Relaxed structures: Fd-3m YPt2(110) on Pnma GdAlO3(001)

1 cell of YPt2(110) on 1 of GdAlO3(001), with [1-10] along [100]; the film is strained by −2.2% and −3.0% in the plane and +2.6% along its normal. The learned potential PET-MAD placed the film on the substrate, for up to three pairs of terminations. DFT then relaxed up to 6 Å on each side of the interface, with the rest of the substrate held and the rest of the film rigid, and the same atoms of each slab alone.

The interface (14 Al, 14 Gd, 42 O, 20 Pt and 10 Y atoms), relaxed in r2SCAN+rVV10:
100
Lattice="5.2782 0 0 0 7.4027 0 0 0 46.08" pbc="T T F"
O 3.378 0.113 6.883
O 1.691 3.63 6.955
O 0.135 5.649 7.473
Gd 2.456 5.678 7.792
Gd 2.731 1.985 7.851
Al 0.186 3.82 7.945
Al 4.938 7.352 7.913
O 5.171 1.842 8.078
O 3.771 4.01 8.832
O 3.861 6.978 9.268
O 1.198 7.168 9.259
O 1.074 3.962 9.525
O 2.558 1.867 10.08
Gd 0.225 1.841 10.522
Al 2.645 3.71 10.515
Gd 5.085 5.562 10.474
Al 2.641 7.399 10.522
O 2.719 5.529 10.965
O 4.194 3.397 11.562
O 4.126 0.362 11.674
O 1.488 0.312 11.966
O 1.554 3.372 12.043
O 0.082 5.552 12.711
Al 0 0 13.108
Gd 2.854 1.851 13.058
Al 0 3.701 13.108
Gd 2.424 5.552 13.158
O 5.196 1.851 13.505
O 3.769 4.001 14.226
O 3.769 7.103 14.226
O 1.13 4.001 14.597
O 1.13 7.103 14.597
O 2.557 1.851 15.318
Al 2.639 0 15.715
Al 2.639 3.701 15.715
Gd 5.063 5.552 15.665
Gd 0.215 1.851 15.765
O 2.721 5.552 16.112
O 4.148 0.3 16.833
O 4.148 3.401 16.833
O 1.509 0.3 17.204
O 1.509 3.401 17.204
O 0.082 5.552 17.925
Al 0 0 18.322
Gd 2.854 1.851 18.272
Al 0 3.701 18.322
Gd 2.424 5.552 18.372
O 5.196 1.851 18.719
O 3.787 4.03 19.485
O 3.792 7.09 19.485
O 1.134 4.01 19.834
O 1.161 7.066 19.774
O 2.597 1.875 20.513
Gd 0.159 1.887 20.936
Gd 5.067 5.564 20.91
Al 2.623 0.01 20.958
Al 2.64 3.703 20.984
O 2.711 5.553 21.457
O 4.095 0.303 22.143
O 4.195 3.377 22.109
O 1.349 0.468 22.227
O 1.499 3.4 22.482
O 5.259 5.563 23.274
Al 0.183 7.33 23.481
Gd 2.825 1.735 23.6
Al 0.038 3.763 23.604
Gd 2.615 5.331 23.826
O 3.811 3.595 24.626
O 1.748 7.265 24.565
O 4.606 0.871 24.699
Pt 1.157 3.534 25.86
Y 0.842 0.669 26.361
Y 3.714 2.986 26.812
Pt 2.374 5.649 27.22
Pt 4.974 5.606 27.238
Pt 3.669 0.286 28.212
Pt 1.074 3.785 28.541
Y 1.001 6.704 29.673
Pt 4.946 1.975 29.833
Pt 2.32 1.885 29.857
Y 3.656 4.679 29.857
Pt 3.688 0.031 31.154
Pt 1.058 3.743 31.24
Y 1.053 0.951 32.592
Y 3.695 2.852 32.591
Pt 2.373 5.608 32.598
Pt 5.012 5.603 32.55
Pt 1.041 3.731 33.899
Pt 3.716 7.387 34.039
Pt 2.385 1.906 35.278
Pt 5.019 1.9 35.309
Y 3.697 4.66 35.293
Y 1.063 6.62 35.346
Pt 1.066 3.805 36.592
Pt 3.686 0.456 37.107
Pt 4.994 5.703 37.844
Pt 2.382 5.711 37.859
Y 1.047 0.904 38.27
Y 3.687 3.088 38.281
Pt 1.048 3.489 39.218

The strained slab of Fd-3m YPt2(110) alone (20 Pt and 10 Y atoms), relaxed in r2SCAN+rVV10:
30
Lattice="5.2782 0 0 0 7.4027 0 0 0 26.88" pbc="T T F"
Pt 1.044 3.62 6.823
Y 3.683 3.179 7.749
Y 1.047 1.031 7.819
Pt 2.374 5.786 8.189
Pt 4.992 5.801 8.164
Pt 3.685 0.564 8.791
Pt 1.016 3.886 9.438
Pt 2.336 1.908 10.656
Pt 4.963 1.93 10.697
Y 1.015 6.647 10.72
Y 3.659 4.691 10.762
Pt 3.643 0.049 12.03
Pt 1.048 3.719 12.112
Pt 4.982 5.613 13.431
Y 1.024 0.961 13.472
Y 3.666 2.863 13.472
Pt 2.344 5.618 13.479
Pt 1.012 3.742 14.779
Pt 3.686 7.397 14.919
Pt 2.355 1.916 16.159
Pt 4.99 1.91 16.19
Y 3.668 4.67 16.174
Y 1.034 6.63 16.227
Pt 1.036 3.815 17.473
Pt 3.656 0.467 17.988
Pt 2.352 5.721 18.739
Pt 4.964 5.713 18.725
Y 1.017 0.914 19.151
Y 3.657 3.098 19.162
Pt 1.019 3.5 20.099

The interface (14 Al, 14 Gd, 42 O, 20 Pt and 10 Y atoms), relaxed in r2SCAN+rVV10:
100
Lattice="5.2782 0 0 0 7.4027 0 0 0 44.8" pbc="T T F"
O 3.378 0.113 6.721
O 1.691 3.63 6.792
O 0.135 5.649 7.31
Gd 2.456 5.678 7.629
Gd 2.731 1.985 7.689
Al 0.186 3.82 7.782
Al 4.938 7.352 7.751
O 5.171 1.842 7.915
O 3.771 4.01 8.669
O 3.861 6.978 9.105
O 1.198 7.168 9.097
O 1.074 3.962 9.362
O 2.558 1.867 9.917
Gd 5.085 5.562 10.311
Gd 0.225 1.841 10.36
Al 2.645 3.71 10.352
Al 2.641 7.399 10.36
O 2.719 5.529 10.803
O 4.194 3.397 11.399
O 4.126 0.362 11.512
O 1.488 0.312 11.804
O 1.554 3.372 11.88
O 0.082 5.552 12.548
Al 0 0 12.945
Gd 2.854 1.851 12.896
Al 0 3.701 12.945
Gd 2.424 5.552 12.995
O 5.196 1.851 13.342
O 3.769 4.001 14.063
O 3.769 7.103 14.063
O 1.13 4.001 14.434
O 1.13 7.103 14.434
O 2.557 1.851 15.156
Gd 5.063 5.552 15.503
Al 2.639 0 15.553
Gd 0.215 1.851 15.602
Al 2.639 3.701 15.553
O 2.721 5.552 15.949
O 4.148 0.3 16.671
O 4.148 3.401 16.671
O 1.509 0.3 17.042
O 1.509 3.401 17.042
O 0.082 5.552 17.763
Gd 2.854 1.851 18.11
Al 0 0 18.16
Al 0 3.701 18.16
Gd 2.424 5.552 18.209
O 5.196 1.851 18.556
O 3.751 4.001 19.251
O 3.812 7.119 19.34
O 1.159 7.088 19.586
O 1.103 3.966 19.683
O 2.592 1.857 20.379
Gd 5.078 5.556 20.724
Al 2.599 0.008 20.761
Gd 0.145 1.848 20.835
Al 2.642 3.686 20.765
O 2.676 5.542 21.106
O 4.186 3.489 21.816
O 3.96 0.205 22.117
O 1.364 0.344 22.076
O 1.558 3.407 22.361
O 0.112 5.55 23.024
Al 5.219 3.675 23.347
Al 0.12 0.024 23.381
Gd 2.552 5.538 23.35
Gd 2.748 1.791 23.525
O 5.157 1.838 23.686
O 3.685 3.866 24.396
O 1.613 7.287 24.527
Pt 1.289 3.84 25.764
Pt 3.996 7.237 25.759
Y 3.972 4.414 26.457
Y 1.319 6.665 26.568
Pt 2.646 1.868 27.125
Pt 0.006 1.827 27.217
Pt 3.885 0.022 28.516
Pt 1.333 3.677 28.516
Y 3.939 2.877 29.749
Y 1.292 0.845 29.784
Pt 5.258 5.56 29.822
Pt 2.616 5.55 29.883
Pt 1.271 3.721 31.228
Pt 3.952 7.384 31.228
Pt 5.253 1.849 32.611
Pt 2.615 1.854 32.563
Y 3.931 4.605 32.604
Y 1.295 6.506 32.604
Pt 3.915 0.023 33.999
Pt 1.306 3.68 33.998
Y 1.302 0.889 35.264
Y 3.944 2.821 35.264
Pt 2.631 5.537 35.334
Pt 5.27 5.57 35.315
Pt 1.285 4.013 37.065
Pt 3.932 7.081 37.074
Pt 5.254 1.844 37.706
Pt 2.616 1.854 37.704
Y 3.933 4.448 38.124
Y 1.296 6.648 38.119

The strained slab of Fd-3m YPt2(110) alone (20 Pt and 10 Y atoms), relaxed in r2SCAN+rVV10:
30
Lattice="5.2782 0 0 0 7.4027 0 0 0 25.6" pbc="T T F"
Pt 1.298 4.06 6.682
Pt 3.939 7.02 6.681
Pt 2.611 1.844 7.827
Pt 5.25 1.833 7.842
Y 3.938 4.478 7.768
Y 1.296 6.603 7.763
Pt 3.908 0.1 9.309
Pt 1.291 3.576 9.309
Pt 2.665 5.494 10.605
Pt 0.026 5.585 10.569
Y 1.31 0.882 10.657
Y 3.945 2.794 10.662
Pt 1.26 3.708 12.02
Pt 3.941 7.371 12.02
Pt 2.604 1.841 13.355
Pt 5.243 1.836 13.403
Y 3.921 4.591 13.396
Y 1.284 6.493 13.396
Pt 3.904 0.009 14.791
Pt 1.296 3.667 14.79
Y 1.291 0.876 16.055
Y 3.934 2.808 16.056
Pt 2.621 5.523 16.126
Pt 5.26 5.556 16.106
Pt 1.275 4 17.857
Pt 3.922 7.068 17.866
Pt 2.606 1.841 18.495
Pt 5.244 1.83 18.497
Y 3.923 4.434 18.916
Y 1.285 6.635 18.911

The interface (14 Al, 14 Gd, 42 O, 20 Pt and 10 Y atoms), relaxed in r2SCAN+rVV10:
100
Lattice="5.2782 0 0 0 7.4027 0 0 0 44.8" pbc="T T F"
O 1.695 0.127 6.692
O 1.694 3.576 6.691
O 5.275 5.552 7.234
Gd 2.723 1.854 7.526
Gd 2.411 5.554 7.492
O 5.061 1.851 7.737
Al 0.14 3.751 7.661
Al 0.14 7.353 7.661
O 3.755 3.978 8.621
O 3.757 7.125 8.623
O 1.065 3.982 9.209
O 1.066 7.119 9.208
O 2.49 1.85 9.74
Gd 4.994 5.552 10.101
Al 2.64 0.002 10.168
Gd 0.226 1.851 10.236
Al 2.64 3.698 10.168
O 2.766 5.551 10.593
O 4.163 0.331 11.258
O 4.163 3.369 11.258
O 1.548 0.32 11.701
O 1.548 3.381 11.701
O 0.082 5.552 12.366
Gd 2.854 1.851 12.713
Al 0 0 12.763
Al 0 3.701 12.763
Gd 2.424 5.552 12.812
O 5.196 1.851 13.159
O 3.769 4.001 13.881
O 3.769 7.103 13.881
O 1.13 4.001 14.252
O 1.13 7.103 14.252
O 2.557 1.851 14.973
Gd 5.063 5.552 15.32
Al 2.639 0 15.37
Gd 0.215 1.851 15.419
Al 2.639 3.701 15.37
O 2.721 5.552 15.767
O 4.148 0.3 16.488
O 4.148 3.401 16.488
O 1.509 0.3 16.859
O 1.509 3.401 16.859
O 0.082 5.552 17.58
Gd 2.854 1.851 17.927
Al 0 0 17.977
Al 0 3.701 17.977
Gd 2.424 5.552 18.027
O 5.196 1.851 18.374
O 3.742 4.004 19.047
O 3.77 7.106 19.087
O 1.125 3.978 19.487
O 1.133 7.117 19.487
O 2.552 1.839 20.201
Gd 5.05 5.546 20.509
Al 2.664 0.01 20.599
Gd 0.246 1.804 20.64
Al 2.645 3.68 20.587
O 2.706 5.548 20.954
O 4.228 3.461 21.514
O 4.2 0.207 21.666
O 1.57 0.281 22.171
O 1.576 3.401 22.195
O 0.163 5.507 22.868
Al 5.171 3.649 23.006
Al 5.25 0.023 23.189
Gd 2.461 5.61 23.192
Gd 2.763 1.793 23.517
O 5.216 1.88 23.506
O 3.64 3.882 24.014
O 3.744 7.209 24.239
Pt 1.193 7.27 25.735
Pt 3.78 4.042 26.045
Y 3.854 6.846 26.358
Pt 2.506 1.862 27.125
Y 1.183 4.713 27.215
Pt 5.175 1.988 27.257
Pt 1.154 0.054 28.539
Pt 3.694 3.691 28.628
Y 3.786 0.804 29.769
Pt 5.139 5.504 29.901
Y 1.122 2.783 29.964
Pt 2.493 5.609 29.978
Pt 3.758 3.725 31.326
Pt 1.077 7.388 31.326
Pt 2.421 1.852 32.661
Pt 5.06 1.857 32.709
Y 1.101 4.603 32.703
Y 3.738 6.505 32.702
Pt 1.113 0.026 34.096
Pt 3.721 3.684 34.097
Y 3.751 0.886 35.362
Y 1.108 2.817 35.362
Pt 5.077 5.539 35.413
Pt 2.438 5.573 35.432
Pt 3.739 4.028 37.172
Pt 1.092 7.096 37.163
Pt 2.423 1.853 37.802
Pt 5.061 1.863 37.804
Y 1.102 4.461 38.217
Y 3.74 6.662 38.223
